Relaxed structures from a DFT study of these cases:
- a Zn vacancy near the interface of amorphous HfO2 on amorphous InGaZn4O7
- a Zn vacancy with added H near the interface of amorphous HfO2 on amorphous InGaZn4O7

They can include metastable forms and reference structures, such as a clean host or a free molecule. Learned potentials proposed many of the starting structures, and made any amorphous part.

A periodic cell (Ga11HHf40In11O157Zn43, charge -1), relaxed in r2SCAN:
263
Lattice="11 0 0 0 11 0 0 0 26.5684" pbc="T T T"
O 4.376 8.603 0.127
O 2.939 6.456 0.649
O 10.949 7.101 0.563
In 1.437 2.517 0.837
O 6.746 8.939 0.912
O 9.697 9.463 0.919
Zn 0.107 10.786 1.021
Zn 7.322 7.079 1.091
O 6.146 5.529 1.302
O 1.844 9.952 1.345
Zn 5.861 1.771 1.437
Zn 2.835 8.344 1.445
O 1.259 4.477 1.473
O 5.145 10.95 1.516
In 7.956 10.48 1.588
O 10.822 1.556 1.998
Zn 4.4 5.985 1.979
Zn 3.285 0.032 2.115
Zn 10.178 7.894 2.213
O 7.755 1.417 2.286
O 2.578 1.823 2.461
Zn 5.488 9.095 2.484
O 5.348 3.222 2.573
O 8.861 4.091 2.651
Zn 6.883 4.336 2.676
Ga 9.259 2.325 2.752
O 8.409 7.213 2.751
O 4.176 7.77 2.876
Zn 1.431 5.147 3.238
O 3.421 5.367 3.582
O 7.004 9.916 3.574
Zn 0.932 1.787 3.72
In 3.684 3.169 3.738
O 0.072 6.48 3.692
O 10.217 9.105 3.978
O 3.897 10.541 3.981
In 9.005 5.661 4.11
Zn 5.7 0.154 4.386
O 1.658 3.47 4.43
Zn 8.153 8.598 4.362
O 9.902 1.821 4.476
O 7.039 4.861 4.589
Ga 3.522 6.982 4.632
O 2.123 8.333 4.566
Zn 10.101 10.884 4.748
Ga 0.361 7.894 4.87
O 4.976 1.989 5
O 1.202 0.27 5.121
Ga 2.672 10.001 5.176
Zn 6.313 3.316 5.417
O 8.251 7.162 5.618
O 4.992 7.379 5.694
Zn 0.954 4.594 5.907
O 9.98 4.896 5.857
Zn 9.479 3.001 6.065
O 2.29 6.02 6.09
Zn 6.44 6.106 6.059
O 8.95 10.463 6.224
O 5.934 10.775 6.375
O 7.685 2.403 6.649
Ga 1.123 1.257 6.715
O 0.109 7.915 6.706
Zn 4.637 1.299 6.771
O 5.263 4.423 6.77
Zn 5.229 8.925 6.845
Ga 7.605 0.505 6.887
O 0.317 2.865 6.948
O 3.177 9.499 6.911
Zn 3.617 5.213 7.317
In 9.347 6.527 7.327
O 2.821 1.147 7.415
Zn 10.088 9.49 7.542
Zn 1.921 7.628 7.635
O 7.449 5.59 7.89
O 0.354 10.998 7.873
In 6.488 3.713 8.397
O 5.157 2.073 8.481
O 3.469 6.762 8.532
Ga 2.615 10.497 8.527
O 9.054 8.276 8.648
O 6.053 8.373 8.597
O 7.585 0.333 8.69
Zn 0.521 3.862 8.729
O 10.488 5.499 8.727
O 2.499 4.099 8.796
Zn 3.249 2.367 9.19
O 1.926 8.918 9.265
Zn 4.224 8.361 9.424
Zn 5.783 0.627 9.592
Ga 0.181 0.77 9.574
In 6.739 6.569 9.613
O 4.236 10.384 9.612
In 7.719 9.475 9.71
O 2.009 0.798 9.891
O 10.743 2.506 9.889
O 5.309 5.023 10.024
O 7.299 3.107 10.312
In 3.167 5.536 10.287
O 9.767 10.852 10.322
Ga 10.374 6.121 10.455
Zn 8.333 1.371 10.559
O 1.251 6.414 10.659
O 8.416 5.974 10.841
O 4.028 2.22 11.043
O 6.958 0.021 11.092
O 6.836 8.107 11.198
Zn 5.584 3.462 11.297
O 3.875 7.522 11.268
In 1.775 8.26 11.338
O 10.277 7.993 11.407
In 3.421 0.15 11.513
Zn 8.55 4.149 11.596
Zn 10.926 2.795 11.825
O 10.541 4.726 11.756
Zn 10.379 9.987 11.839
O 1.534 10.2 12.063
O 9.102 2.167 12.199
O 2.627 4.71 12.231
H 10.14 7.586 12.288
Ga 5.269 8.136 12.34
Zn 2.843 2.751 12.543
Zn 7.977 7.058 12.483
O 4.769 9.877 12.584
Zn 0.922 5.584 12.866
Zn 6.486 10.847 12.932
O 1.054 2.04 13.23
O 5.255 3.949 13.158
O 1.484 7.497 13.423
O 3.808 1.078 13.488
O 6.178 6.975 13.501
O 8.221 4.303 13.649
O 10.206 10.055 13.724
Zn 1.007 0.124 13.777
O 6.676 1.627 13.847
Zn 3.729 5.08 13.782
O 9.397 6.904 13.8
Ga 8.35 2.438 13.854
Zn 6.457 5.042 14.2
Zn 10.759 8.225 14.285
O 7.191 9.591 14.26
O 3.084 3.289 14.591
O 0.087 4.605 14.648
Zn 4.083 10.442 14.65
Hf 4.952 2.301 14.706
O 4.461 8.512 14.859
O 9.347 1.585 15.135
O 2.078 10.133 15.058
Hf 1.212 3.032 15.173
Hf 9.325 5.44 15.284
O 3.133 6.029 15.332
Hf 2.516 7.961 15.254
Hf 8.787 10.408 15.297
Hf 6.495 7.971 15.491
O 7.322 6.068 15.686
O 5.337 3.985 15.892
O 0.605 7.767 15.984
O 4.854 0.808 16.076
O 8.492 8.48 16.125
O 8.343 3.891 16.241
O 0.839 1.446 16.252
O 10.41 10.044 16.424
O 7.652 0.47 16.592
O 1.968 3.738 16.942
O 5.269 6.568 16.996
Hf 1.361 10.514 17.04
Hf 3.577 4.986 17.072
O 5.931 9.132 17.057
Hf 8.874 2.138 17.173
O 9.794 6.117 17.163
O 2.816 8.844 17.166
Hf 6.71 4.745 17.388
Hf 10.128 8.127 17.383
Hf 5.922 0.12 17.707
O 10.298 3.559 18.088
Hf 4.441 8.024 18.151
O 2.167 0.785 18.311
O 10.172 1.009 18.312
O 7.311 2.845 18.261
Hf 1.011 2.395 18.44
O 4.928 4.248 18.43
O 3.024 6.326 18.431
O 0.37 9.435 18.591
O 7.676 5.871 18.78
O 8.815 8.675 18.913
O 4.681 9.956 18.926
O 7.46 0.246 19.081
O 5.141 1.535 19.229
Hf 9.592 5.181 19.192
O 2.284 3.795 19.419
O 0.324 6.875 19.357
Hf 9.349 10.635 19.594
O 5.6 7.489 19.801
Hf 4.191 3.245 20.061
Hf 1.827 5.671 20.177
Hf 7.2 2.01 20.315
Hf 7.656 7.711 20.267
O 8.648 3.665 20.353
Hf 1.039 8.759 20.372
O 0.605 2 20.474
O 2.385 10.297 20.624
Hf 4.339 10.988 20.564
O 10.924 4.71 20.752
O 2.684 7.591 20.77
O 8.968 1.149 20.852
O 8.97 6.431 20.946
O 10.858 10.332 21.048
O 5.898 3.445 21.099
O 3.347 1.687 21.188
O 3.631 5.071 21.224
O 8.338 9.521 21.291
O 6.147 0.538 21.444
Hf 10.023 2.765 21.534
Hf 4.688 7.341 21.658
Hf 1.565 0.755 21.817
O 4.715 9.437 21.864
O 6.707 7.972 22.142
O 10.956 7.959 22.053
O 1.4 5.888 22.345
Hf 10.188 5.912 22.503
O 7.84 2.531 22.662
O 5.771 5.88 22.657
Hf 6.595 10.031 22.689
O 10.827 1.163 22.927
O 1.741 3.213 22.919
Hf 9.913 9.847 22.873
Hf 6.54 4.053 22.981
O 1.519 9.724 23.045
Hf 2.958 4.642 23.148
O 10.306 3.936 23.197
O 3.604 7.293 23.381
Hf 1.576 7.698 23.424
O 8.281 5.469 23.456
O 4.628 3.459 23.628
O 8.289 10.866 23.553
O 2.345 0.964 23.789
O 8.867 8.222 23.763
Hf 7.102 7.071 24.083
O 5.721 0.582 24.229
Hf 0.531 2.457 24.47
O 10.984 6.726 24.48
O 6.075 8.885 24.495
Hf 7.75 1.48 24.647
Hf 4.048 1.857 24.846
O 10.718 9.712 24.812
Zn 9.133 4.115 24.897
O 2.474 5.647 24.853
O 7.175 3.556 24.98
Hf 1.812 10.413 25.037
O 9.536 2.083 25.099
O 5.602 6.102 25.254
O 2.131 8.386 25.264
Hf 3.908 7.138 25.478
O 2.39 2.907 25.57
O 10.982 4.097 25.731
Hf 9.852 8.081 25.656
O 3.657 0.009 25.757
O 8.181 7 25.904
O 0.797 0.897 26.046
Hf 5.552 10.166 26.052
O 7.288 0.347 26.301
Zn 5.892 4.374 26.262
O 5.095 2.575 26.374
Hf 1.09 5.637 26.394

A periodic cell (Ga11HHf40In11O157Zn43, charge -1), relaxed in r2SCAN:
263
Lattice="11 0 0 0 11 0 0 0 26.5684" pbc="T T T"
O 4.37 8.606 0.154
O 10.944 7.102 0.558
O 2.926 6.472 0.669
In 1.437 2.508 0.832
O 6.756 8.945 0.899
O 9.697 9.471 0.897
Zn 0.125 10.774 1.024
Zn 7.321 7.08 1.082
O 6.146 5.53 1.304
Zn 5.87 1.766 1.422
O 1.264 4.469 1.478
Zn 2.823 8.344 1.457
O 1.821 9.937 1.482
O 5.133 10.95 1.533
In 7.963 10.49 1.575
O 10.826 1.556 2.003
Zn 4.4 5.992 1.965
Zn 3.284 0.03 2.152
Zn 10.165 7.905 2.187
O 7.767 1.419 2.295
O 2.583 1.831 2.465
Zn 5.5 9.096 2.459
O 5.371 3.213 2.579
Ga 9.266 2.342 2.744
O 8.864 4.106 2.652
Zn 6.89 4.346 2.675
O 8.405 7.223 2.752
O 4.201 7.773 2.889
Zn 1.443 5.15 3.234
O 3.434 5.372 3.581
O 7 9.922 3.567
Zn 0.942 1.8 3.714
In 3.697 3.173 3.726
O 0.079 6.483 3.677
O 10.216 9.126 3.945
O 3.889 10.563 4.03
In 9.012 5.677 4.109
Zn 5.703 0.156 4.378
O 1.675 3.476 4.439
Zn 8.148 8.608 4.358
O 9.911 1.854 4.477
O 7.043 4.882 4.593
Ga 3.564 6.994 4.608
O 2.142 8.326 4.581
Zn 10.088 10.914 4.684
Ga 0.361 7.916 4.82
O 4.994 1.999 4.998
O 1.181 0.271 5.121
Ga 2.65 10.007 5.194
Zn 6.319 3.335 5.409
O 8.273 7.182 5.628
O 5.001 7.376 5.726
Zn 0.962 4.596 5.908
O 9.989 4.911 5.856
Zn 9.477 3.022 6.069
O 2.318 6.007 6.096
Zn 6.472 6.112 6.085
O 8.896 10.488 6.135
O 5.907 10.77 6.385
Ga 1.097 1.279 6.701
O 7.68 2.413 6.656
O 0.126 7.952 6.657
Zn 4.626 1.327 6.757
O 5.277 4.415 6.794
Zn 5.273 8.923 6.85
Ga 7.58 0.517 6.877
O 3.107 9.459 6.948
O 0.317 2.892 6.961
Zn 3.647 5.228 7.347
In 9.38 6.532 7.336
O 2.805 1.145 7.384
Zn 1.989 7.587 7.45
Zn 10.035 9.525 7.395
O 0.305 0.028 7.859
O 7.478 5.579 7.882
In 6.5 3.687 8.403
O 5.145 2.035 8.492
O 3.47 6.848 8.522
Ga 2.595 10.528 8.493
O 9.131 8.326 8.61
O 6.154 8.36 8.604
O 7.582 0.317 8.674
Zn 0.549 3.918 8.742
O 10.574 5.577 8.732
O 2.544 4.119 8.796
Zn 3.25 2.373 9.207
H 0.69 9.032 9.225
O 1.655 8.962 9.241
Zn 4.373 8.322 9.432
Zn 5.759 0.559 9.569
Ga 0.154 0.813 9.568
In 6.81 6.531 9.642
O 4.158 10.294 9.579
In 7.798 9.48 9.718
O 1.997 0.777 9.869
O 10.786 2.552 9.89
O 5.33 5.024 10.021
O 7.296 3.1 10.311
In 3.214 5.553 10.296
O 9.769 10.868 10.335
Ga 10.479 6.215 10.485
Zn 8.3 1.363 10.592
O 1.355 6.466 10.595
O 8.495 5.934 10.768
O 4.021 2.205 11.051
O 6.929 10.996 11.073
O 3.928 7.54 11.229
O 6.949 8.071 11.248
Zn 5.598 3.446 11.315
O 10.297 7.937 11.436
In 3.415 0.142 11.542
In 1.827 8.193 11.517
Zn 8.62 4.167 11.588
O 10.626 4.754 11.746
Zn 10.956 2.811 11.835
Zn 10.371 9.849 11.789
O 1.56 10.164 12.065
O 9.121 2.183 12.174
Zn 8.502 7.294 12.25
O 2.683 4.752 12.261
Ga 5.343 8.118 12.333
O 4.768 9.84 12.537
Zn 2.867 2.781 12.569
Zn 6.432 10.844 12.936
Zn 0.938 5.528 12.961
O 1.068 2.022 13.229
O 5.298 3.945 13.177
O 3.834 1.062 13.5
O 1.518 7.427 13.482
O 8.277 4.277 13.624
O 5.895 6.933 13.608
O 10.176 10.024 13.691
Zn 0.935 0.098 13.773
O 6.676 1.615 13.827
Ga 8.353 2.419 13.833
Zn 3.81 5.154 13.812
O 9.296 6.871 13.92
Zn 6.572 5.136 14.025
Zn 10.728 8.14 14.141
O 7.141 9.545 14.224
O 3.098 3.3 14.57
Hf 4.969 2.333 14.72
O 0.097 4.591 14.666
Zn 4.024 10.489 14.727
O 4.383 8.596 14.956
O 9.329 1.543 15.105
O 2.014 10.155 15.096
Hf 1.232 3.028 15.179
Hf 9.308 5.413 15.315
Hf 2.475 7.97 15.338
Hf 8.736 10.381 15.254
O 3.108 6.039 15.377
Hf 6.425 7.938 15.49
O 7.286 6.023 15.69
O 0.521 7.799 15.946
O 5.276 3.959 15.958
O 4.84 0.842 16.097
O 8.416 8.486 16.131
O 8.317 3.846 16.224
O 0.782 1.476 16.273
O 10.335 10.072 16.421
O 7.624 0.461 16.567
O 1.978 3.726 16.948
O 5.248 6.583 17
Hf 3.579 4.981 17.094
O 5.901 9.134 17.064
Hf 1.28 10.531 17.057
Hf 8.867 2.099 17.151
O 9.766 6.119 17.187
O 2.732 8.843 17.241
Hf 10.05 8.147 17.337
Hf 6.696 4.722 17.375
Hf 5.909 0.114 17.702
O 10.278 3.559 18.089
Hf 4.417 8.036 18.162
O 2.131 0.789 18.31
O 10.164 1.004 18.323
O 7.31 2.82 18.253
Hf 0.993 2.407 18.444
O 4.934 4.27 18.476
O 3.02 6.326 18.461
O 0.278 9.437 18.598
O 7.652 5.853 18.793
O 8.765 8.66 18.913
O 4.668 9.96 18.933
O 7.455 0.237 19.067
O 5.133 1.535 19.241
Hf 9.572 5.171 19.199
O 2.279 3.793 19.429
O 0.336 6.872 19.401
Hf 9.338 10.613 19.588
O 5.574 7.487 19.807
Hf 4.187 3.245 20.073
Hf 1.825 5.668 20.19
Hf 7.191 1.998 20.294
Hf 7.633 7.687 20.262
O 8.628 3.653 20.36
Hf 1.016 8.743 20.358
O 0.59 2 20.482
O 2.369 10.29 20.597
Hf 4.327 10.984 20.57
O 10.907 4.698 20.764
O 2.665 7.591 20.806
O 8.953 1.133 20.852
O 8.96 6.423 20.952
O 10.847 10.324 21.048
O 5.896 3.424 21.115
O 3.331 1.677 21.192
O 3.635 5.076 21.239
O 8.327 9.51 21.297
O 6.144 0.525 21.443
Hf 10.001 2.751 21.54
Hf 4.674 7.333 21.664
Hf 1.552 0.74 21.798
O 4.695 9.432 21.876
O 6.69 7.966 22.145
O 10.943 7.96 22.06
O 1.39 5.883 22.359
Hf 10.188 5.899 22.498
O 7.851 2.522 22.686
O 5.769 5.871 22.669
Hf 6.58 10.023 22.689
O 10.822 1.153 22.932
O 1.744 3.233 22.938
Hf 9.887 9.843 22.858
Hf 6.541 4.043 22.982
O 1.543 9.723 23.023
O 10.301 3.922 23.206
Hf 2.967 4.655 23.164
O 3.596 7.265 23.391
Hf 1.571 7.702 23.412
O 8.278 5.46 23.461
O 4.628 3.457 23.639
O 8.271 10.853 23.567
O 2.342 0.973 23.775
O 8.849 8.217 23.765
Hf 7.091 7.061 24.082
O 5.706 0.578 24.237
Hf 0.528 2.46 24.463
O 10.986 6.723 24.481
O 6.05 8.875 24.505
Hf 7.751 1.482 24.645
Hf 4.04 1.853 24.844
O 10.723 9.697 24.785
Zn 9.126 4.112 24.903
O 2.481 5.639 24.884
O 7.168 3.552 24.99
Hf 1.803 10.417 24.996
O 9.534 2.074 25.112
O 5.59 6.106 25.268
O 2.136 8.398 25.256
Hf 3.9 7.147 25.487
O 2.379 2.898 25.572
Hf 9.848 8.075 25.639
O 10.973 4.093 25.741
O 3.639 0.002 25.76
O 8.181 6.987 25.903
Hf 5.538 10.168 26.049
O 0.8 0.877 26.05
O 7.257 0.371 26.317
Zn 5.878 4.373 26.259
O 5.072 2.579 26.382
Hf 1.081 5.632 26.399

A periodic cell (Ga11HHf40In11O157Zn43, charge -1), relaxed in r2SCAN:
263
Lattice="11 0 0 0 11 0 0 0 26.5684" pbc="T T T"
O 4.388 8.603 0.158
O 10.971 7.097 0.559
O 2.955 6.465 0.667
In 1.446 2.505 0.845
O 6.763 8.931 0.922
O 9.718 9.456 0.899
Zn 0.138 10.77 1.015
Zn 7.339 7.07 1.086
O 6.16 5.52 1.297
Zn 5.879 1.762 1.446
O 1.854 9.936 1.401
O 1.288 4.468 1.486
Zn 2.85 8.336 1.481
O 5.157 10.946 1.523
In 7.98 10.47 1.588
O 10.837 1.542 1.996
Zn 4.42 5.977 1.99
Zn 3.3 0.023 2.134
Zn 10.197 7.89 2.208
O 7.774 1.408 2.278
O 2.591 1.813 2.467
Zn 5.505 9.086 2.492
O 5.364 3.211 2.581
O 8.879 4.084 2.636
Ga 9.276 2.319 2.746
Zn 6.901 4.325 2.666
O 8.428 7.206 2.741
O 4.201 7.756 2.896
Zn 1.449 5.141 3.251
O 3.44 5.353 3.587
O 7.023 9.914 3.576
Zn 0.944 1.771 3.723
In 3.696 3.158 3.743
O 0.087 6.479 3.687
O 10.225 9.104 3.972
O 3.911 10.526 3.992
In 9.021 5.652 4.1
Zn 5.711 0.139 4.397
O 1.668 3.456 4.431
Zn 8.165 8.585 4.352
O 9.909 1.815 4.473
O 7.056 4.844 4.578
Ga 3.532 6.969 4.643
O 2.137 8.326 4.573
Zn 10.104 10.879 4.752
Ga 0.371 7.895 4.864
O 4.981 1.969 5.007
O 1.209 0.262 5.129
Ga 2.682 9.994 5.188
Zn 6.319 3.301 5.4
O 8.27 7.152 5.605
O 5.006 7.362 5.703
O 9.985 4.882 5.846
Zn 0.954 4.575 5.904
Zn 6.455 6.086 6.044
Zn 9.48 2.991 6.063
O 2.288 6 6.07
O 8.967 10.476 6.242
O 5.938 10.759 6.383
Ga 1.125 1.254 6.721
O 7.684 2.393 6.652
O 0.112 7.923 6.698
Zn 4.629 1.287 6.781
O 5.267 4.393 6.756
Zn 5.224 8.913 6.846
Ga 7.604 0.497 6.893
O 3.195 9.507 6.922
O 0.314 2.86 6.951
Zn 3.621 5.186 7.291
In 9.365 6.516 7.316
O 2.815 1.145 7.433
Zn 1.888 7.58 7.644
Zn 10.1 9.494 7.557
O 7.47 5.548 7.836
O 0.371 10.996 7.89
In 6.492 3.671 8.379
O 5.136 2.053 8.5
O 3.47 6.748 8.479
Ga 2.598 10.494 8.538
O 6.052 8.349 8.624
O 9.03 8.275 8.626
O 7.55 0.328 8.697
Zn 0.551 3.889 8.721
O 10.608 5.577 8.69
O 2.534 4.078 8.789
Zn 3.242 2.34 9.231
O 1.913 8.902 9.26
Zn 4.188 8.355 9.383
Zn 5.748 0.6 9.608
Ga 0.18 0.793 9.586
In 6.767 6.521 9.559
O 4.207 10.37 9.637
In 7.689 9.46 9.683
O 2.005 0.779 9.924
O 10.804 2.541 9.894
O 5.34 4.994 10.002
O 7.285 3.067 10.294
In 3.213 5.524 10.255
O 9.751 10.872 10.289
Ga 10.45 6.185 10.441
Zn 8.293 1.325 10.56
O 8.479 5.899 10.68
O 1.324 6.397 10.663
O 4.016 2.195 11.105
O 6.924 10.952 11.103
O 3.891 7.459 11.174
O 6.924 7.982 11.24
Zn 5.593 3.439 11.297
In 1.768 8.269 11.328
Zn 8.591 4.144 11.533
O 10.276 7.901 11.459
In 3.381 0.128 11.578
O 10.582 4.756 11.75
Zn 10.317 9.831 11.72
Zn 10.952 2.827 11.833
O 9.114 2.183 12.127
O 1.502 10.197 12.117
Zn 8.486 7.221 12.172
Ga 5.326 7.986 12.212
O 2.739 4.761 12.255
O 4.719 9.702 12.495
Zn 2.858 2.803 12.597
Zn 1.011 5.621 12.773
Zn 6.312 10.806 12.931
O 5.313 3.959 13.164
O 1.042 2.09 13.293
O 1.515 7.521 13.391
O 3.839 1.023 13.563
O 8.252 4.271 13.603
O 10.067 9.992 13.63
Zn 0.766 0.15 13.737
Zn 3.869 5.325 13.745
O 5.612 6.889 13.692
O 6.645 1.583 13.798
Ga 8.313 2.402 13.761
H 4.304 9.217 13.832
O 9.163 6.878 13.897
Zn 10.666 8.091 13.922
Zn 6.559 5.128 14.085
O 7.01 9.482 14.211
O 3.119 3.349 14.583
O 0.124 4.701 14.645
Hf 4.978 2.403 14.671
O 4.121 8.944 14.798
O 9.282 1.414 14.951
Hf 1.229 3.181 15.193
Hf 8.618 10.343 15.158
Zn 3.649 10.85 15.189
Hf 9.303 5.427 15.282
O 3.02 6.12 15.343
O 1.744 10.389 15.266
Hf 2.288 7.994 15.355
Hf 6.404 7.902 15.528
O 7.277 5.975 15.746
O 0.36 7.791 15.818
O 5.343 4.026 15.928
O 8.321 8.435 16.114
O 4.827 1.032 16.2
O 8.443 3.763 16.159
O 0.401 1.803 16.376
O 10.152 10.076 16.406
O 7.654 0.476 16.557
O 5.115 6.752 16.849
Hf 9.084 2.014 17.006
O 2.021 3.829 16.964
Hf 3.653 5.071 17.042
O 5.811 9.21 16.968
O 9.752 6.109 17.188
O 2.69 8.799 17.195
Hf 0.955 10.758 17.151
Hf 9.968 8.137 17.296
Hf 6.805 4.537 17.4
Hf 5.948 0.17 17.703
O 2.131 0.953 18.167
O 7.442 2.728 18.203
O 10.262 3.562 18.181
Hf 4.365 8.099 18.155
O 10.278 0.885 18.334
O 4.989 4.276 18.438
Hf 1.019 2.557 18.502
O 3.076 6.328 18.484
O 0.221 9.405 18.579
O 7.637 5.774 18.779
O 8.714 8.623 18.885
O 4.663 10.018 18.899
O 7.453 0.184 19.086
O 5.186 1.573 19.244
Hf 9.57 5.188 19.235
O 0.369 6.881 19.421
O 2.321 3.837 19.479
Hf 9.316 10.559 19.616
O 5.586 7.518 19.788
Hf 4.237 3.276 20.071
Hf 1.855 5.701 20.215
Hf 7.229 1.998 20.274
Hf 7.624 7.695 20.289
O 8.622 3.675 20.396
Hf 1.028 8.755 20.35
O 0.616 2.029 20.499
O 2.371 10.332 20.527
Hf 4.354 0.004 20.566
O 8.988 1.145 20.808
O 10.919 4.709 20.784
O 2.684 7.628 20.809
O 8.963 6.431 20.96
O 10.864 10.327 21.049
O 5.936 3.428 21.113
O 3.359 1.698 21.171
O 3.695 5.129 21.24
O 8.361 9.49 21.285
O 6.171 0.538 21.44
Hf 10.01 2.761 21.558
Hf 4.697 7.328 21.654
Hf 1.573 0.749 21.794
O 4.693 9.455 21.869
O 10.97 7.965 22.053
O 6.688 8 22.158
O 1.427 5.892 22.358
Hf 10.212 5.907 22.514
O 5.83 5.874 22.644
O 7.901 2.516 22.688
Hf 6.561 10.055 22.724
O 10.851 1.169 22.925
Hf 9.913 9.832 22.868
O 1.803 3.257 22.96
Hf 6.597 4.045 22.982
O 1.582 9.733 23.004
O 10.34 3.93 23.218
Hf 3.025 4.681 23.171
O 3.628 7.243 23.383
Hf 1.605 7.713 23.404
O 8.314 5.461 23.471
O 8.297 10.853 23.548
O 4.678 3.466 23.64
O 2.366 0.979 23.769
O 8.88 8.21 23.76
Hf 7.114 7.066 24.081
O 5.741 0.561 24.218
Hf 0.575 2.464 24.465
O 0.019 6.726 24.475
O 6.063 8.867 24.517
Hf 7.791 1.473 24.66
Hf 4.069 1.864 24.845
O 10.76 9.686 24.778
Zn 9.169 4.104 24.917
O 2.516 5.631 24.892
O 7.213 3.547 24.989
Hf 1.841 10.421 25.003
O 9.573 2.066 25.109
O 2.178 8.399 25.237
O 5.617 6.096 25.251
Hf 3.929 7.145 25.494
O 2.424 2.885 25.595
Hf 9.876 8.07 25.649
O 3.675 0.006 25.745
O 0.016 4.083 25.747
O 8.202 6.995 25.902
O 0.826 0.878 26.039
Hf 5.563 10.16 26.07
O 7.308 0.329 26.3
Zn 5.914 4.367 26.255
O 5.134 2.559 26.368
Hf 1.119 5.628 26.412
